Relaxed structures: Fd-3m La2Zr2O7(110) on I-42d CuGaSe2(110)

1 cell of La2Zr2O7(110) on 2 of CuGaSe2(110), with [1-10] along [1-10]; the film is strained by +3.8% and +2.4% in the plane and −1.9% along its normal. The learned potential PET-MAD placed the film on the substrate, for up to three pairs of terminations. DFT then relaxed up to 6 Å on each side of the interface, with the rest of the substrate held and the rest of the film rigid, and the same atoms of each slab alone.

The interface (24 Cu, 24 Ga, 20 La, 70 O, 48 Se and 20 Zr atoms), relaxed in r2SCAN+rVV10:
206
Lattice="4.6083 6.4309 0 -8.9742 6.4309 0 0 0 57.6" pbc="T T F"
Se -3.401 2.473 7.264
Se -5.584 8.904 7.264
Se -7.938 5.701 7.606
Se -1.146 5.7 7.606
Cu -1.494 3.41 8.21
Ga -5.898 6.819 8.185
Ga 0.893 6.819 8.185
Cu -3.676 9.841 8.21
Cu -6.474 9.459 9.406
Cu 0.317 9.459 9.406
Se 0.098 2.423 9.619
Se -4.485 5.522 9.614
Se 2.306 5.522 9.614
Ga -2.25 6.434 9.604
Ga 4.541 6.435 9.604
Se -2.085 8.853 9.619
Se -5.537 8.832 11.55
Se 1.254 8.832 11.55
Ga -1.067 3.226 11.574
Se -7.863 5.647 11.594
Se -1.071 5.647 11.594
Cu -5.586 6.423 11.559
Cu 1.205 6.423 11.559
Ga -3.25 9.657 11.574
Se -4.448 5.639 13.538
Se 2.343 5.639 13.538
Cu 0 0 13.553
Se 0.021 2.399 13.568
Ga -4.487 3.215 13.553
Ga 2.304 3.215 13.553
Cu -2.183 6.431 13.553
Se -2.161 8.83 13.568
Se -3.356 2.424 15.546
Cu -1.091 3.215 15.531
Se -1.07 5.615 15.516
Ga -5.579 6.431 15.531
Ga 1.213 6.431 15.531
Se -5.539 8.855 15.546
Cu -3.274 9.646 15.531
Se -3.253 12.045 15.516
Ga 0 0 17.509
Se 0.039 2.424 17.493
Cu -4.487 3.215 17.509
Cu 2.304 3.215 17.509
Se -4.466 5.615 17.524
Se 2.326 5.615 17.524
Ga -2.183 6.431 17.509
Se -2.144 8.855 17.493
Ga -1.091 3.215 19.486
Se -7.843 5.639 19.502
Se -1.052 5.639 19.502
Cu -5.579 6.431 19.486
Cu 1.213 6.431 19.486
Se -5.557 8.83 19.471
Se 1.234 8.83 19.471
Ga -3.274 9.646 19.486
Se -4.448 5.639 21.449
Se 2.343 5.639 21.449
Cu 0 0 21.464
Se 0.021 2.399 21.48
Ga -4.487 3.215 21.464
Ga 2.304 3.215 21.464
Cu -2.183 6.431 21.464
Se -2.161 8.83 21.48
Cu -1.091 3.215 23.442
Se -1.07 5.615 23.427
Ga -5.579 6.431 23.442
Ga 1.213 6.431 23.442
Cu -3.274 9.646 23.442
Se -3.253 12.045 23.427
Se -3.356 2.424 23.458
Se -5.539 8.855 23.458
Se 0.071 2.414 25.377
Se -4.452 5.617 25.429
Ga -8.948 6.432 25.441
Ga -2.162 6.441 25.407
Se -2.185 8.869 25.393
Cu 0.09 9.641 25.445
Se 2.362 5.603 25.453
Cu -6.639 9.633 25.46
Se -0.877 5.606 27.28
Se 1.304 8.697 27.287
Ga -3.453 9.636 27.331
Ga -1.061 3.191 27.372
Cu -5.53 6.282 27.497
Se -5.678 8.756 27.48
Se -3.267 12.057 27.489
Cu 1.461 6.263 27.595
Ga -4.747 3.683 28.482
Cu -2.423 6.58 28.669
Se -2.05 8.84 29.196
Se -0.188 2.461 29.439
Ga 2.07 3.323 29.44
Cu 4.546 6.45 29.447
Se -4.353 5.711 29.515
Se 2.272 5.65 29.725
O -6.281 8.978 31
O -8.204 6.23 31.28
Zr -6.239 6.931 31.545
La -3.637 10.194 31.515
O -6.052 4.847 31.932
O -4.227 7.47 31.954
La -0.684 0.52 33.254
La 1.654 3.832 33.287
O -6.837 7.48 33.333
O -2.343 9.075 33.311
O -4.952 10.896 33.282
O -0.416 2.82 33.433
O 1.594 6.246 33.353
Zr -5.199 3.909 33.507
O -3.446 4.991 33.517
Zr -3.01 7.027 33.477
O -1.414 6.46 34.713
O 0.425 9.022 34.727
La -1.716 3.754 35.035
O -6.101 4.842 34.98
O -4.156 7.567 34.982
Zr 0.657 6.91 35.069
La -3.982 10.221 35.244
Zr -6.297 7.036 35.266
O 0.758 4.828 35.516
O -8.27 6.455 35.487
O 2.647 7.483 35.541
O -6.38 9.09 35.507
Zr -0.622 0.533 37.057
O -0.178 2.646 37.062
La -5.11 3.747 37.057
Zr 1.682 3.749 37.057
O -2.863 4.571 37.057
O -5.471 6.448 37.057
La -2.804 6.964 37.057
O -0.143 7.479 37.058
O -2.746 9.359 37.057
O -5.433 11.284 37.056
O 0.759 4.848 38.606
O -8.262 6.447 38.608
O 2.653 7.478 38.61
O -6.367 9.081 38.608
La -1.714 3.748 38.928
Zr -6.201 6.965 38.928
Zr 0.593 6.964 38.929
La -3.898 10.179 38.926
O -6.033 4.846 39.25
O -4.138 7.478 39.249
O -1.469 6.454 39.251
O 0.425 9.082 39.25
La -0.621 0.533 40.798
O -0.563 2.928 40.799
Zr -5.11 3.749 40.798
La 1.682 3.747 40.799
O -3.25 4.853 40.797
O 1.321 6.448 40.798
Zr -2.805 6.964 40.799
O -6.934 7.479 40.8
O -2.361 9.076 40.803
O -5.046 11.002 40.798
O -6.033 4.848 42.347
O -1.47 6.447 42.349
O 0.425 9.081 42.349
O -4.138 7.478 42.351
La -1.715 3.749 42.668
Zr -6.198 6.964 42.67
Zr 0.59 6.965 42.67
La -3.897 10.179 42.669
O 0.758 4.846 42.992
O -8.26 6.454 42.992
O 2.653 7.478 42.991
O -6.366 9.082 42.992
Zr -0.622 0.533 44.541
O -0.178 2.646 44.545
La -5.11 3.747 44.541
Zr 1.682 3.749 44.54
O -2.863 4.571 44.54
O -5.471 6.448 44.54
La -2.804 6.964 44.54
O -0.143 7.479 44.541
O -2.746 9.359 44.541
O -5.433 11.284 44.539
O 0.76 4.86 46.047
O -8.256 6.42 46.067
O 2.65 7.446 46.065
O -6.346 9.089 46.068
Zr -6.294 7.028 46.303
La -4.007 10.223 46.323
La -1.706 3.808 46.605
O -6.081 4.854 46.648
Zr 0.666 6.894 46.572
O -4.164 7.562 46.65
O -1.424 6.476 46.938
O 0.418 9.028 46.922
Zr -5.193 3.934 48.141
O -3.431 4.997 48.124
O -0.426 2.825 48.165
Zr -3.037 7.038 48.177
O -6.923 7.48 48.19
La -0.655 0.519 48.281
O 1.604 6.238 48.297
O -4.849 10.886 48.321
La 1.71 3.724 48.373
O -2.321 9.07 48.378
O -5.996 4.854 49.779
O -4.245 7.369 49.758
Zr -6.334 7.104 50.005
La -3.561 10.324 50.082
O -8.243 6.226 50.291
O -6.452 9.061 50.349

The strained slab of Fd-3m La2Zr2O7(110) alone (20 La, 70 O and 20 Zr atoms), relaxed in r2SCAN+rVV10:
110
Lattice="4.6083 6.4309 0 -8.9742 6.4309 0 0 0 33.6" pbc="T T F"
O -8.232 6.239 7.315
O -6.416 9.072 7.274
La -3.582 10.339 7.523
Zr -6.33 7.123 7.592
O -5.989 4.836 7.807
O -4.235 7.353 7.84
La 1.708 3.738 9.249
O -2.366 9.096 9.246
La -0.659 0.519 9.329
O 1.61 6.229 9.313
O -4.882 10.912 9.28
O -0.437 2.833 9.408
Zr -3.037 7.04 9.427
O -6.919 7.475 9.408
Zr -5.192 3.938 9.457
O -3.436 4.998 9.501
O -1.42 6.476 10.651
O 0.409 9.016 10.665
O -6.095 4.854 10.948
La -1.697 3.802 11.01
Zr 0.663 6.899 11.028
O -4.166 7.565 10.951
Zr -6.291 7.027 11.296
La -3.983 10.216 11.256
O 0.744 4.847 11.541
O -8.261 6.436 11.524
O 2.651 7.466 11.528
O -6.357 9.09 11.522
Zr -0.621 0.533 13.059
O -0.177 2.645 13.063
La -5.109 3.747 13.059
Zr 1.682 3.748 13.058
O -2.862 4.571 13.058
O -5.47 6.448 13.058
La -2.803 6.963 13.058
O -0.142 7.478 13.059
O -2.745 9.359 13.059
O -5.432 11.283 13.057
O 0.759 4.847 14.607
O -8.261 6.446 14.609
O 2.654 7.478 14.611
O -6.366 9.081 14.609
La -1.713 3.748 14.929
Zr -6.2 6.964 14.93
Zr 0.594 6.964 14.93
La -3.897 10.179 14.928
O -6.032 4.845 15.252
O -1.468 6.454 15.252
O -4.137 7.478 15.251
O 0.426 9.081 15.252
La -0.62 0.532 16.8
O -0.562 2.928 16.801
Zr -5.109 3.748 16.8
La 1.682 3.747 16.801
O -3.249 4.852 16.799
O 1.321 6.448 16.8
Zr -2.804 6.964 16.801
O -6.933 7.478 16.801
O -2.36 9.076 16.805
O -5.045 11.002 16.8
O -6.032 4.847 18.349
O -1.469 6.446 18.351
O -4.138 7.478 18.353
O 0.426 9.081 18.351
La -1.714 3.748 18.669
Zr -6.197 6.963 18.672
Zr 0.591 6.964 18.672
La -3.896 10.179 18.671
O 0.759 4.845 18.993
O -8.259 6.454 18.994
O 2.654 7.478 18.992
O -6.366 9.081 18.994
Zr -0.621 0.533 20.543
O -0.177 2.645 20.547
La -5.109 3.747 20.543
Zr 1.682 3.748 20.542
O -2.862 4.571 20.542
O -5.47 6.448 20.542
La -2.803 6.963 20.542
O -0.142 7.478 20.543
O -2.745 9.359 20.543
O -5.432 11.283 20.541
O 0.761 4.859 22.048
O -8.255 6.42 22.068
O 2.651 7.445 22.066
O -6.346 9.089 22.07
Zr -6.293 7.027 22.305
La -4.006 10.222 22.324
La -1.706 3.808 22.607
O -6.08 4.854 22.65
Zr 0.667 6.893 22.574
O -4.163 7.562 22.652
O -1.424 6.476 22.939
O 0.419 9.027 22.924
Zr -5.192 3.934 24.143
O -3.43 4.997 24.125
O -0.425 2.825 24.166
Zr -3.037 7.038 24.179
O -6.922 7.48 24.192
La -0.654 0.518 24.283
O 1.605 6.237 24.298
O -4.848 10.886 24.323
La 1.711 3.723 24.375
O -2.32 9.069 24.379
O -5.995 4.854 25.781
O -4.244 7.368 25.76
Zr -6.333 7.104 26.006
La -3.56 10.324 26.084
O -8.242 6.226 26.293
O -6.451 9.061 26.351
